Relaxed point defects in NaInTe2 (I-42d)

Each is one defect in a periodic cell, named by the atoms that it adds and removes. Nearby atoms may have rearranged, and its site needn't be the most stable one. Unless it was free, the lattice is the bulk crystal's, which may come from another functional.

I in place of one Te atom (IIn12Na12Te23, charge +1), relaxed in r2SCAN+rVV10:
48
Lattice="-3.6396 -10.9189 -5.6103 -3.6396 10.9189 -5.6103 10.9189 3.6396 -5.6103" pbc="T T T"
Na 3.684 3.652 -15.728
Te 2.135 5.206 -13.21
Te 5.429 1.968 -12.914
Te 5.317 9.145 -12.795
Te -1.845 2.247 -12.732
Na 0.182 -0.097 -11.943
In 3.608 3.586 -11.455
In 3.558 -3.63 -11.325
Na 6.996 7.403 -10.81
Na 6.851 0.27 -10.662
Te 1.803 1.863 -10.182
Te 4.919 12.633 -10.074
Te -1.859 -1.759 -9.992
Te 1.883 -5.335 -9.849
I -4.674 1.834 -9.782
Te 5.124 5.193 -9.793
Te -1.795 5.799 -9.774
Te 1.848 9.019 -9.839
Te 4.876 -1.862 -9.642
Na 7.443 -3.504 -9.452
Na 7.388 10.975 -9.186
In 3.604 -7.192 -8.658
In 3.311 0.188 -8.56
In 3.551 7.172 -8.578
Na -0.068 3.6 -8.344
In -3.693 7.284 -8.26
Na -0.192 -3.62 -8.162
In -3.245 -0.238 -8.119
Na 7.494 3.758 -8.132
Na -0.098 10.635 -7.853
Te 5.712 8.722 -7.605
Te 5.418 1.568 -7.336
Te 1.648 -1.397 -7.007
Te 1.845 5.664 -6.969
Te -1.909 1.678 -6.642
Te -2.022 -5.611 -6.503
Te 9.346 5.629 -6.522
Na 3.855 -3.511 -6.384
Te -2.113 8.717 -6.405
In 7.02 -0.194 -5.845
In 0.333 -6.828 -5.699
Na 3.693 3.513 -5.615
In 0.062 7.182 -5.466
In 0.046 0.121 -5.336
Te -1.568 -1.791 -4.092
Te -1.367 5.215 -4.084
Te 1.798 1.728 -3.884
In 0.151 3.505 -2.509

I in place of one Te atom (IIn12Na12Te23, atomic moments summing to 0.6 μB), relaxed in r2SCAN+rVV10:
48
Lattice="-3.6396 -10.9189 -5.6103 -3.6396 10.9189 -5.6103 10.9189 3.6396 -5.6103" pbc="T T T"
Na 3.392 3.424 -16.484
In -0.071 3.474 -14.036
Na 3.701 -0.016 -13.91
Te 2.231 4.978 -13.31
Te 5.467 9.348 -13.257
Te -1.874 2.167 -12.37
Te 5.692 1.737 -12.277
In 3.768 3.599 -11.423
Na -0.123 -0.149 -11.235
In 3.353 -3.7 -11.096
In -3.588 3.961 -10.849
Te -1.782 6.146 -10.344
Te 1.987 1.872 -10.113
Te 1.957 8.934 -10.149
Na 7.175 0.035 -10.032
Te 5.217 5.464 -9.937
I -4.967 1.122 -9.831
Te 5.028 12.38 -9.793
Na 7.422 -3.776 -9.683
Te -1.78 -2.258 -9.644
Te 1.855 -5.491 -9.546
Te 4.862 -1.975 -9.484
Na -0.204 3.784 -9.01
In 3.506 7.219 -8.575
Na 0.079 10.899 -8.466
In 3.486 0.249 -8.445
Na 7.366 3.893 -8.369
In -3.291 -0.535 -8.086
Na 0.087 -3.725 -7.448
Te 5.602 1.627 -7.236
Te -1.825 1.668 -7.176
Te 1.705 5.566 -7.201
Te 5.359 8.772 -7.124
Na 4.073 -3.552 -6.777
Te 1.868 -1.202 -6.757
Te -1.754 8.929 -6.789
Te 9.107 5.749 -6.655
Te -2.235 -5.591 -6.442
In 7.288 -0.232 -5.908
Na -3.827 3.705 -5.903
Na 3.648 3.655 -5.698
In 0.043 7.134 -5.57
In 0.027 0.42 -5.479
Te -1.709 5.362 -4.271
Te -1.474 -1.523 -4.153
Te 1.615 2.077 -3.921
In 0.226 -3.389 -2.929
In -0.136 3.801 -2.579

I in place of one Te atom (IIn12Na12Te23, charge -1), relaxed in r2SCAN+rVV10:
48
Lattice="-3.6396 -10.9189 -5.6103 -3.6396 10.9189 -5.6103 10.9189 3.6396 -5.6103" pbc="T T T"
In 0.019 3.472 -13.912
Na 3.668 0.134 -13.804
Te 5.496 9.375 -13.251
Te 2.108 5.179 -13.012
Te 1.675 -2.011 -12.504
Te -1.713 2.163 -12.175
Te 5.7 1.842 -12.116
In 3.831 10.797 -11.422
In 3.797 3.759 -11.318
In 3.34 -3.593 -10.924
Na -0.121 -0.102 -10.779
Te -1.91 6.112 -10.639
Na 7.381 -0.121 -10.214
In -3.604 3.642 -10.197
I -5.383 0.665 -10.007
Te 2.103 1.949 -10.015
Te 2.123 9.113 -9.974
Te 5.304 5.614 -9.863
Te 5.265 12.673 -9.945
Na 7.326 -4.054 -9.74
Te -1.892 -2.34 -9.584
Te 1.909 -5.538 -9.518
Te 4.947 -1.938 -9.316
Na -0.14 3.948 -9.306
In 3.574 7.294 -8.422
Na 0.263 11.148 -8.368
In 3.518 0.275 -8.33
In -3.464 -0.506 -8.203
Na 7.117 3.836 -8.163
Na -0.031 -4.012 -7.542
Te -1.881 1.68 -7.392
Te 1.749 5.521 -7.218
Te -1.507 8.8 -7.152
Te 1.565 -1.24 -7.068
Te 5.449 1.627 -6.853
Te 8.951 5.831 -6.657
Na 4.001 -3.261 -6.486
Te -2.163 -5.891 -6.37
Na -3.75 3.715 -5.992
In -0.139 0.367 -5.577
In 0.034 7.066 -5.611
Na 3.494 3.675 -5.461
Te -1.79 5.429 -4.244
Te -1.521 -1.439 -3.908
Te 1.423 1.967 -3.905
In 0.292 -3.482 -3.119
In -0.224 3.833 -2.551
Na -0.308 -0.406 -0.889
